Relaxed surfaces of NiFe2O4 (Pmma)

Miller indices refer to the conventional cell with roughly a = 5.9 Å, b = 8.9 Å, c = 8.3 Å. A slab's termination, or an adsorbate's site, needn't be the most stable one. Unless it was free, the lattice is the bulk crystal's, which may come from another functional.

A (001) slab (48 Fe, 24 Ni and 96 O atoms), relaxed in r2SCAN+U with the first 78 atoms held:
168
Lattice="5.92 0 0 0 17.8673 0 0 0 29.819" pbc="T T F"
O 1.48 3.081 11.309
Fe 0 4.464 11.332
Fe 2.96 4.464 11.332
O 1.48 5.842 11.307
O 1.48 12.014 11.309
Fe 0 13.398 11.332
Fe 2.96 13.398 11.332
O 1.48 14.776 11.307
O 4.44 3.081 11.354
O 4.44 5.842 11.356
O 1.48 8.923 11.412
O 4.44 12.014 11.354
O 4.44 14.776 11.356
O 1.48 17.857 11.412
Fe 1.48 1.538 12.421
Fe 1.48 7.383 12.426
Fe 1.48 10.471 12.421
Fe 1.48 16.317 12.426
O 3.014 4.467 13.345
O 5.866 4.467 13.345
Ni 4.44 8.93 13.251
O 3.014 13.4 13.345
O 5.866 13.4 13.345
Ni 4.44 17.863 13.251
Ni 4.44 2.981 13.423
Ni 4.44 5.953 13.423
Ni 4.44 11.915 13.423
Ni 4.44 14.887 13.423
O 3.024 1.502 13.52
O 5.856 1.502 13.52
O 3.024 7.433 13.511
O 5.856 7.433 13.511
O 3.024 10.436 13.52
O 5.856 10.436 13.52
O 3.024 16.367 13.511
O 5.856 16.367 13.511
Fe 1.48 4.471 14.423
Fe 1.48 13.405 14.423
O 4.44 0.002 15.396
O 4.44 8.935 15.396
Fe 0 1.516 15.494
Fe 2.96 1.516 15.494
O 1.48 2.889 15.495
O 4.44 2.889 15.494
O 1.48 6.056 15.492
O 4.44 6.056 15.497
Fe 0 7.434 15.494
Fe 2.96 7.434 15.494
Fe 0 10.45 15.494
Fe 2.96 10.45 15.494
O 1.48 11.823 15.495
O 4.44 11.823 15.494
O 1.48 14.99 15.492
O 4.44 14.99 15.497
Fe 0 16.368 15.494
Fe 2.96 16.368 15.494
O 1.48 0.002 15.593
O 1.48 8.935 15.593
Fe 4.44 4.471 16.565
Fe 4.44 13.405 16.565
O 0.064 1.502 17.469
O 2.896 1.502 17.469
O 0.064 7.433 17.478
O 2.896 7.433 17.478
O 0.064 10.436 17.469
O 2.896 10.436 17.469
O 0.064 16.367 17.478
O 2.896 16.367 17.478
Ni 1.48 2.981 17.565
O 0.054 4.467 17.643
O 2.906 4.467 17.643
Ni 1.48 5.953 17.566
Ni 1.48 11.915 17.565
O 0.054 13.4 17.643
O 2.906 13.4 17.643
Ni 1.48 14.887 17.566
Ni 1.48 8.93 17.738
Ni 1.48 17.863 17.738
O 4.44 0.007 6.966
O 4.44 8.941 6.966
O 1.48 2.644 7.118
O 1.48 6.296 7.123
O 1.48 11.578 7.118
O 1.48 15.229 7.123
O 1.48 0 7.194
O 4.44 2.808 7.179
O 4.44 6.142 7.188
O 1.48 8.934 7.194
O 4.44 11.742 7.179
O 4.44 15.076 7.189
Fe 2.987 1.517 7.297
Fe 5.893 1.517 7.297
Fe 2.982 7.431 7.299
Fe 5.898 7.431 7.299
Fe 2.987 10.451 7.297
Fe 5.893 10.451 7.297
Fe 2.982 16.365 7.299
Fe 5.898 16.365 7.299
Fe 4.44 4.472 8.119
Fe 4.44 13.405 8.119
O 0.065 1.479 9.215
O 2.895 1.479 9.215
Ni 1.48 3.003 9.192
Ni 1.48 5.932 9.196
O 0.066 7.458 9.224
O 2.894 7.458 9.224
O 0.065 10.412 9.215
O 2.895 10.412 9.215
Ni 1.48 11.937 9.192
Ni 1.48 14.866 9.196
O 0.066 16.392 9.224
O 2.894 16.392 9.224
O 0.036 4.467 9.288
O 2.924 4.467 9.288
O 0.036 13.4 9.288
O 2.924 13.4 9.288
Ni 1.48 -0.002 9.434
Ni 1.48 8.932 9.433
Fe 4.44 1.537 10.296
Fe 4.44 7.384 10.289
Fe 4.44 10.47 10.296
Fe 4.44 16.318 10.289
O 4.44 8.923 11.287
O 4.44 17.857 11.287
Fe 4.44 1.553 18.556
Fe 4.44 7.429 18.579
Fe 4.44 10.487 18.556
Fe 4.44 16.362 18.579
O 4.44 0.038 19.584
O 4.44 3.107 19.623
Fe 2.972 4.507 19.633
Fe 5.908 4.507 19.633
O 4.44 8.972 19.584
O 4.44 12.041 19.624
Fe 2.972 13.441 19.633
Fe 5.908 13.441 19.633
O 1.48 3.089 19.705
O 1.48 5.81 19.686
O 4.44 5.859 19.651
O 1.48 8.813 19.721
O 1.48 12.022 19.705
O 1.48 14.744 19.686
O 4.44 14.792 19.651
O 1.48 17.747 19.721
Fe 1.48 1.41 20.687
Fe 1.48 10.343 20.687
Fe 1.48 7.343 20.917
Fe 1.48 16.276 20.917
Ni 4.44 0.008 21.591
Ni 4.44 2.959 21.643
Ni 4.44 8.941 21.591
Ni 4.44 11.892 21.643
O 3.17 4.371 21.693
O 5.71 4.371 21.693
Ni 4.44 6.065 21.707
O 3.17 13.305 21.693
O 5.71 13.305 21.693
Ni 4.44 14.998 21.707
O 3.042 1.693 21.804
O 5.838 1.693 21.804
O 3.103 7.467 21.797
O 5.777 7.467 21.797
O 3.042 10.627 21.804
O 5.838 10.627 21.804
O 3.103 16.401 21.797
O 5.777 16.401 21.797
Fe 1.48 3.508 22.079
Fe 1.48 12.442 22.079

A (001) slab (48 Fe, 24 Ni and 96 O atoms), relaxed in r2SCAN+U:
168
Lattice="5.92 0 0 0 17.8673 0 0 0 30.7911" pbc="T T F"
O 1.649 2.858 6.889
O 1.652 6.065 6.886
O 1.65 11.792 6.889
O 1.652 14.998 6.886
O 1.64 8.93 7.157
O 1.641 17.863 7.157
Fe 1.647 4.462 7.607
Fe 1.647 13.395 7.606
Fe 1.647 1.506 8.076
Fe 1.647 7.415 8.074
Fe 1.647 10.44 8.076
Fe 1.647 16.349 8.074
O 0.167 4.465 9.068
O 3.126 4.465 9.069
Ni 4.608 8.924 9.096
O 0.167 13.398 9.068
O 3.126 13.399 9.069
Ni 4.608 17.858 9.096
O 0.05 1.516 9.237
O 3.244 1.515 9.236
Ni 4.607 3.027 9.188
Ni 4.606 5.905 9.189
O 0.053 7.411 9.228
O 3.241 7.413 9.228
O 3.244 10.449 9.236
O 0.05 10.45 9.237
Ni 4.607 11.96 9.188
Ni 4.606 14.838 9.189
O 0.053 16.345 9.228
O 3.241 16.346 9.228
Fe 1.646 4.468 10.277
Fe 1.646 13.402 10.277
O 4.607 -0.001 11.156
Fe 0.167 1.512 11.208
Fe 3.126 1.512 11.207
O 4.607 2.907 11.228
O 4.607 6.033 11.23
Fe 0.17 7.431 11.21
Fe 3.125 7.431 11.21
O 4.607 8.932 11.156
Fe 0.167 10.446 11.208
Fe 3.126 10.446 11.207
O 4.607 11.841 11.228
O 4.607 14.967 11.23
Fe 0.17 16.365 11.21
Fe 3.125 16.365 11.21
O 1.647 2.866 11.26
O 1.647 6.073 11.258
O 1.647 8.932 11.302
O 1.647 11.8 11.26
O 1.647 15.006 11.258
O 1.647 17.865 11.302
Fe 4.607 4.469 12.325
Fe 4.607 13.402 12.325
O 0.227 1.495 13.197
O 3.067 1.495 13.197
O 0.228 7.435 13.207
O 3.067 7.435 13.206
O 0.227 10.429 13.197
O 3.067 10.429 13.197
O 0.228 16.368 13.207
O 3.067 16.368 13.206
Ni 1.647 2.963 13.321
Ni 1.647 5.964 13.322
Ni 1.647 11.897 13.32
Ni 1.647 14.898 13.322
O 0.23 4.464 13.385
O 3.064 4.464 13.386
O 0.23 13.397 13.385
O 3.065 13.397 13.386
Ni 1.647 8.928 13.465
Ni 1.647 17.861 13.464
Fe 4.607 1.527 14.3
Fe 4.607 7.388 14.295
Fe 4.607 10.461 14.3
Fe 4.607 16.322 14.295
O 4.607 8.921 15.322
O 4.607 17.854 15.322
O 1.647 3.075 15.382
O 4.607 3.075 15.409
Fe 0.167 4.46 15.395
Fe 3.127 4.46 15.396
O 1.647 5.841 15.381
O 4.607 5.841 15.41
O 1.647 12.009 15.382
O 4.607 12.009 15.409
Fe 0.167 13.394 15.395
Fe 3.127 13.394 15.396
O 1.647 14.774 15.381
O 4.607 14.774 15.41
O 1.647 8.921 15.469
O 1.647 17.854 15.469
Fe 1.647 1.527 16.491
Fe 1.647 7.388 16.496
Fe 1.647 10.461 16.491
Fe 1.647 16.322 16.496
Ni 4.607 8.928 17.327
Ni 4.607 17.861 17.327
O 0.104 4.464 17.405
O 3.19 4.464 17.406
O 0.105 13.397 17.405
O 3.19 13.397 17.406
Ni 4.607 2.963 17.471
Ni 4.607 5.964 17.469
Ni 4.607 11.897 17.471
Ni 4.607 14.898 17.47
O 0.107 1.495 17.594
O 3.187 1.495 17.594
O 0.107 7.435 17.585
O 3.188 7.435 17.585
O 0.107 10.429 17.594
O 3.187 10.429 17.594
O 0.107 16.368 17.585
O 3.188 16.368 17.585
Fe 1.647 4.469 18.466
Fe 1.647 13.402 18.466
O 4.607 2.866 19.531
O 4.607 6.073 19.533
O 4.607 8.932 19.489
O 4.607 11.8 19.531
O 4.607 15.006 19.533
O 4.607 17.865 19.489
O 1.647 -0.001 19.635
Fe 0.166 1.512 19.584
Fe 3.127 1.512 19.583
O 1.647 2.907 19.563
O 1.647 6.033 19.561
Fe 0.165 7.431 19.581
Fe 3.13 7.431 19.581
O 1.647 8.932 19.635
Fe 0.166 10.446 19.584
Fe 3.127 10.446 19.583
O 1.647 11.841 19.563
O 1.647 14.967 19.561
Fe 0.165 16.365 19.581
Fe 3.13 16.365 19.581
Fe 4.606 4.468 20.514
Fe 4.606 13.402 20.514
O 0.284 1.515 21.555
O 3.01 1.516 21.554
Ni 1.647 3.027 21.603
Ni 1.646 5.905 21.602
O 0.281 7.413 21.563
O 3.013 7.411 21.563
O 0.284 10.449 21.555
O 3.01 10.45 21.554
Ni 1.647 11.96 21.603
Ni 1.646 14.838 21.602
O 0.281 16.346 21.563
O 3.013 16.345 21.563
O 0.166 4.465 21.722
O 3.127 4.465 21.723
Ni 1.648 8.924 21.695
O 0.166 13.399 21.722
O 3.127 13.398 21.723
Ni 1.648 17.858 21.695
Fe 4.607 1.506 22.715
Fe 4.607 7.415 22.717
Fe 4.607 10.44 22.715
Fe 4.607 16.349 22.717
Fe 4.607 4.462 23.185
Fe 4.607 13.395 23.185
O 4.6 8.93 23.634
O 4.601 17.863 23.634
O 4.609 2.858 23.902
O 4.612 6.065 23.905
O 4.61 11.792 23.903
O 4.612 14.998 23.905

A (010) slab (24 Fe, 12 Ni and 48 O atoms, net moment 1.4 μB), relaxed in r2SCAN+U with the first 42 atoms held:
84
Lattice="5.92 0 0 0 8.3255 0 0 0 30.5066" pbc="T T F"
Fe 4.44 1.071 11.534
O 0.054 2.149 11.539
O 2.906 2.149 11.539
Fe 0 4.163 11.541
Fe 2.96 4.163 11.541
O 3.014 6.176 11.539
O 5.866 6.176 11.539
Fe 1.48 7.255 11.534
O 1.48 4.14 12.925
O 4.44 4.186 12.925
Ni 1.48 2.071 13.024
Ni 4.44 6.255 13.024
O 1.48 0 13.116
O 4.44 0 13.116
Fe 0 0 14.489
Fe 2.96 0 14.489
O 0.064 1.975 14.503
O 2.896 1.975 14.503
Fe 4.44 3.074 14.468
Fe 1.48 5.252 14.468
O 3.024 6.351 14.503
O 5.856 6.351 14.503
O 1.48 0.099 16.004
Ni 1.48 2.244 16.009
O 4.44 4.083 16.016
O 1.48 4.243 16.016
Ni 4.44 6.082 16.009
O 4.44 8.227 16.004
Fe 0 0 17.505
Fe 2.96 0 17.505
O 0.064 1.983 17.506
O 2.896 1.983 17.506
O 3.024 6.342 17.506
O 5.856 6.342 17.506
Fe 4.44 3.068 17.556
Fe 1.48 5.258 17.556
O 4.44 0.003 18.883
O 1.48 8.323 18.883
Ni 1.48 2.071 18.986
Ni 4.44 6.254 18.986
O 1.48 4.138 19.097
O 4.44 4.187 19.097
O 1.48 4.061 7.108
O 4.44 4.265 7.108
O 1.48 0.263 7.293
Ni 1.48 2.226 7.276
Ni 4.44 6.1 7.276
O 4.44 8.063 7.293
Fe 0 0 8.504
Fe 2.96 0 8.504
O 0.023 2.036 8.606
O 2.937 2.036 8.606
Fe 4.44 3.153 8.551
Fe 1.48 5.172 8.551
O 2.983 6.29 8.606
O 5.897 6.29 8.606
O 1.48 0.012 9.963
O 4.44 8.314 9.963
Ni 1.48 2.063 10.076
Ni 4.44 6.263 10.076
O 1.48 4.129 10.171
O 4.44 4.196 10.171
Fe 4.44 1.141 20.385
Fe 1.48 7.184 20.385
O 0.073 2.169 20.503
O 2.887 2.169 20.503
Fe 0 4.163 20.494
Fe 2.96 4.163 20.494
O 3.033 6.156 20.503
O 5.847 6.156 20.503
O 1.48 0.035 21.882
O 1.48 4.116 21.901
O 4.44 4.21 21.901
O 4.44 8.291 21.882
Ni 1.48 2.097 22.055
Ni 4.44 6.229 22.055
Fe 0 0 23.14
Fe 2.96 0 23.14
Fe 4.44 2.819 23.21
Fe 1.48 5.506 23.21
O 0.048 1.781 23.56
O 2.912 1.781 23.56
O 3.008 6.545 23.56
O 5.872 6.545 23.56

A (012) slab (48 Fe, 24 Ni and 96 O atoms, net moment 0.1 μB), relaxed in r2SCAN+U with the first 88 atoms held:
168
Lattice="5.92 0 0 0 19.7118 0 0 0 30.3851" pbc="T T F"
Fe 0 1.374 11.423
Fe 2.96 1.374 11.423
Ni 1.48 6.271 11.427
Ni 4.44 16.135 11.445
Fe 4.44 7.988 11.726
O 4.44 9.813 11.995
O 3.014 14.755 12.002
O 5.866 14.755 12.002
O 4.44 19.672 11.973
O 0.054 4.956 12.125
O 2.906 4.956 12.125
O 1.48 9.881 12.141
O 1.48 0.043 12.153
Fe 1.48 11.71 12.401
Ni 1.48 3.577 12.682
Ni 4.44 13.442 12.701
Fe 0 18.353 12.697
Fe 2.96 18.353 12.697
Fe 1.48 15.215 12.978
O 0.064 2.196 13.219
O 2.896 2.196 13.219
O 1.48 7.043 13.347
O 1.48 17.103 13.277
O 4.44 17.105 13.281
O 4.44 7.064 13.392
O 3.024 12.142 13.412
O 5.856 12.142 13.412
Fe 1.48 8.913 13.711
Ni 4.44 10.663 13.805
Fe 0 5.804 13.952
Fe 2.96 5.804 13.952
Ni 1.48 0.944 14.099
Fe 4.44 2.692 14.2
O 1.48 4.541 14.515
O 0.064 19.19 14.495
O 2.896 19.19 14.495
O 4.44 4.56 14.556
O 1.48 14.233 14.617
O 4.44 14.233 14.616
O 3.024 9.416 14.673
O 5.856 9.416 14.673
Fe 4.44 16.119 14.919
Ni 4.44 8.038 15.218
Fe 0 12.989 15.197
Fe 2.96 12.989 15.197
Ni 1.48 17.885 15.2
Fe 4.44 19.602 15.5
O 4.44 11.574 15.747
O 4.44 1.715 15.769
O 3.014 6.658 15.776
O 5.866 6.658 15.776
O 1.48 1.783 15.914
O 1.48 11.657 15.926
O 0.054 16.571 15.898
O 2.906 16.571 15.898
Fe 1.48 3.612 16.175
Ni 4.44 5.344 16.474
Fe 0 10.255 16.47
Fe 2.96 10.255 16.47
Ni 1.48 15.191 16.455
Fe 1.48 7.117 16.751
O 0.064 13.81 16.993
O 2.896 13.81 16.993
O 1.48 9.005 17.05
O 4.44 9.007 17.055
O 1.48 18.657 17.12
O 3.024 4.044 17.186
O 5.856 4.044 17.186
O 4.44 18.678 17.165
Fe 1.48 0.815 17.484
Ni 4.44 2.565 17.578
Fe 0 17.419 17.725
Fe 2.96 17.419 17.725
Ni 1.48 12.558 17.872
Fe 4.44 14.306 17.974
O 0.064 11.092 18.268
O 2.896 11.092 18.268
O 1.48 16.155 18.288
O 4.44 16.174 18.33
O 3.024 1.319 18.446
O 5.856 1.319 18.446
O 1.48 6.135 18.39
O 4.44 6.135 18.39
Fe 4.44 8.022 18.692
Fe 0 4.891 18.97
Fe 2.96 4.891 18.97
Ni 1.48 9.787 18.973
Ni 4.44 19.652 18.992
O 1.48 10.343 7.102
O 4.44 10.486 7.074
Fe 4.44 12.315 7.573
Fe 2.975 9.432 7.773
Fe 5.905 9.432 7.773
O 4.44 7.89 8.115
O 0.01 2.9 8.267
O 2.95 2.9 8.267
O 1.48 7.945 8.303
O 2.961 12.897 8.382
O 5.919 12.897 8.382
O 1.48 18.137 8.397
Fe 1.48 0.144 8.784
Ni 4.44 2.034 8.903
Ni 1.48 11.664 8.876
Fe 2.99 6.727 9.026
Fe 5.89 6.727 9.026
Fe 1.48 3.505 9.092
O 1.48 5.481 9.348
O 4.44 5.542 9.526
O 0.05 10.228 9.501
O 2.91 10.228 9.501
O 3.105 0.532 9.618
O 5.775 0.532 9.618
O 1.48 15.175 9.635
O 4.44 15.109 9.703
Fe 1.48 17.008 9.861
Fe 0.005 13.971 10.076
Fe 2.955 13.971 10.076
Ni 4.44 18.792 10.135
Ni 1.48 9.051 10.357
Fe 4.44 10.853 10.48
O 0.078 7.58 10.742
O 2.882 7.58 10.742
O 1.48 12.624 10.719
O 4.44 12.658 10.82
O 1.48 2.59 10.851
O 4.44 2.628 10.855
O 3.024 17.559 10.871
O 5.856 17.559 10.871
Fe 4.44 4.504 11.122
Fe 4.44 11.507 19.284
O 4.44 3.505 19.53
O 4.44 13.318 19.531
O 0.066 8.471 19.62
O 2.894 8.471 19.62
O 3.129 18.166 19.601
O 5.751 18.166 19.601
O 1.48 3.562 19.704
O 1.48 13.466 19.686
Fe 1.48 15.3 19.995
Fe 3.007 2.132 20.24
Fe 5.873 2.132 20.24
Ni 4.44 16.897 20.21
Ni 1.48 7.073 20.256
Fe 1.48 18.797 20.335
O 4.44 1 20.761
O 0.066 5.709 20.799
O 2.894 5.709 20.799
O 1.48 0.912 20.925
O 3.135 15.76 20.857
O 5.745 15.76 20.857
O 1.48 10.592 21.013
O 4.44 10.584 21.018
Fe 1.48 12.527 21.307
Ni 4.44 14.293 21.298
Fe 0.02 9.209 21.408
Fe 2.94 9.209 21.408
Ni 1.48 4.45 21.544
Fe 4.44 6.287 21.857
O 1.48 8.158 22.013
O 0.14 3.002 22.141
O 2.82 3.002 22.141
O 4.44 8.175 22.066
O 3.036 13.06 22.167
O 5.844 13.06 22.167
Ni 4.44 11.909 22.408
Ni 1.48 1.78 22.62
Fe 4.44 3.638 22.888
O 4.44 5.368 23.395

A (100) slab (48 Fe, 24 Ni and 96 O atoms, net moment 0.6 μB), relaxed in r2SCAN+U with the first 84 atoms held:
168
Lattice="8.3255 0 0 0 17.8673 0 0 0 24.564" pbc="T T F"
O 0.099 -0.002 10.03
Ni 2.244 0.004 10.03
O 4.243 0.01 10.03
Fe 5.258 1.551 10.03
O 8.323 2.877 10.03
Ni 2.071 2.981 10.03
O 4.138 3.092 10.03
Fe 7.255 4.462 10.03
O 4.14 5.853 10.03
O 0 6.044 10.03
Ni 2.071 5.952 10.03
Fe 5.252 7.396 10.03
O 0.099 8.932 10.03
Ni 2.244 8.937 10.03
O 4.243 8.944 10.03
Fe 5.258 10.484 10.03
O 8.323 11.811 10.03
Ni 2.071 11.914 10.03
O 4.138 12.025 10.03
Fe 7.255 13.396 10.03
O 4.14 14.787 10.03
Ni 2.071 14.886 10.03
O 0 14.978 10.03
Fe 5.252 16.329 10.03
O 1.983 1.5 11.446
O 1.975 7.431 11.446
O 1.983 10.434 11.446
O 1.975 16.365 11.446
Fe 0 1.499 11.51
O 2.149 4.467 11.456
Fe 4.163 4.47 11.51
Fe 0 7.417 11.51
Fe 0 10.433 11.51
O 2.149 13.4 11.456
Fe 4.163 13.403 11.51
Fe 0 16.351 11.51
O 6.342 1.5 11.574
O 6.176 4.467 11.564
O 6.351 7.431 11.574
O 6.342 10.434 11.574
O 6.176 13.4 11.564
O 6.351 16.365 11.574
O 4.083 0.01 12.99
Ni 6.082 0.004 12.99
O 8.227 -0.002 12.99
Fe 3.068 1.551 12.99
O 0.003 2.877 12.99
Ni 6.254 2.981 12.99
O 4.187 3.092 12.99
Fe 1.071 4.462 12.99
O 4.186 5.853 12.99
O 0 6.044 12.99
Ni 6.255 5.952 12.99
Fe 3.074 7.396 12.99
O 4.083 8.944 12.99
Ni 6.082 8.937 12.99
O 8.227 8.932 12.99
Fe 3.068 10.484 12.99
O 0.003 11.811 12.99
Ni 6.254 11.914 12.99
O 4.187 12.025 12.99
Fe 1.071 13.396 12.99
O 4.186 14.787 12.99
Ni 6.255 14.886 12.99
O 0 14.978 12.99
Fe 3.074 16.329 12.99
O 6.342 1.5 14.406
O 6.176 4.467 14.416
O 6.351 7.431 14.406
O 6.342 10.434 14.406
O 6.176 13.4 14.416
O 6.351 16.365 14.406
Fe 0 1.499 14.47
O 1.983 1.5 14.534
O 2.149 4.467 14.524
Fe 4.163 4.47 14.47
Fe 0 7.417 14.47
O 1.975 7.431 14.534
Fe 0 10.433 14.47
O 1.983 10.434 14.534
O 2.149 13.4 14.524
Fe 4.163 13.403 14.47
Fe 0 16.351 14.47
O 1.975 16.365 14.534
O 4.309 0.011 6.73
O 4.331 8.932 6.678
O 4.356 5.817 7.03
O 8.185 5.994 7.046
O 4.372 14.753 7.024
O 8.199 14.926 7.048
O 8.196 2.913 7.073
O 4.339 3.029 7.088
O 8.191 11.849 7.053
O 4.346 11.985 7.068
Ni 6.268 2.986 7.208
Ni 6.251 5.955 7.213
Ni 6.173 8.915 7.246
O 8.124 8.928 7.236
Ni 6.256 11.901 7.212
Ni 6.261 14.872 7.213
Ni 6.191 17.827 7.233
O 8.128 17.863 7.243
Fe 3.403 7.408 7.327
Fe 3.398 16.301 7.34
Fe 0.766 4.468 7.375
Fe 3.436 10.411 7.371
Fe 0.779 13.382 7.355
Fe 3.512 1.472 7.482
Fe 0.056 1.451 8.443
Fe 4.133 4.515 8.429
Fe 0.089 7.458 8.413
Fe 0.073 10.393 8.429
Fe 4.137 13.396 8.409
Fe 0.089 16.36 8.412
O 6.29 1.493 8.452
O 6.189 4.453 8.479
O 6.348 7.403 8.49
O 6.332 10.432 8.482
O 6.198 13.388 8.481
O 6.346 16.339 8.483
O 2.036 1.499 8.57
O 2.163 4.453 8.559
O 2.01 7.421 8.606
O 2.022 10.436 8.59
O 2.162 13.404 8.556
O 2.008 16.375 8.611
O 0.057 0.007 15.876
O -0.001 2.95 15.881
Ni 2.096 2.971 15.942
O 4.184 3.022 15.891
O 4.16 5.875 15.948
O 0 5.997 15.919
O 0.057 8.938 15.879
O 0 11.884 15.882
Ni 2.096 11.905 15.94
O 4.184 11.956 15.892
O 8.324 14.931 15.918
Fe 5.333 1.497 16.05
Fe 7.175 4.466 16.022
Ni 2.083 5.955 16.018
Fe 5.313 7.405 16.049
Fe 5.334 10.431 16.048
Fe 7.174 13.4 16.02
O 4.16 14.809 15.95
Ni 2.083 14.887 16.018
Ni 2.242 8.913 16.061
O 4.253 8.927 16.077
Fe 5.313 16.338 16.05
Ni 2.241 17.846 16.062
O 4.253 17.861 16.075
O 2.348 4.351 17.24
O 2.347 13.283 17.239
O 1.838 1.596 17.251
Fe 8.282 1.563 17.256
Fe 4.255 4.418 17.276
Fe 8.251 7.404 17.252
O 1.838 10.53 17.25
Fe 8.282 10.5 17.257
Fe 4.255 13.351 17.276
Fe 8.251 16.335 17.255
O 6.047 4.436 17.448
O 1.745 7.445 17.376
O 6.047 13.37 17.448
O 1.746 16.379 17.375
O 6.522 1.516 17.457
O 6.492 7.4 17.463
O 6.523 10.449 17.457
O 6.491 16.337 17.463
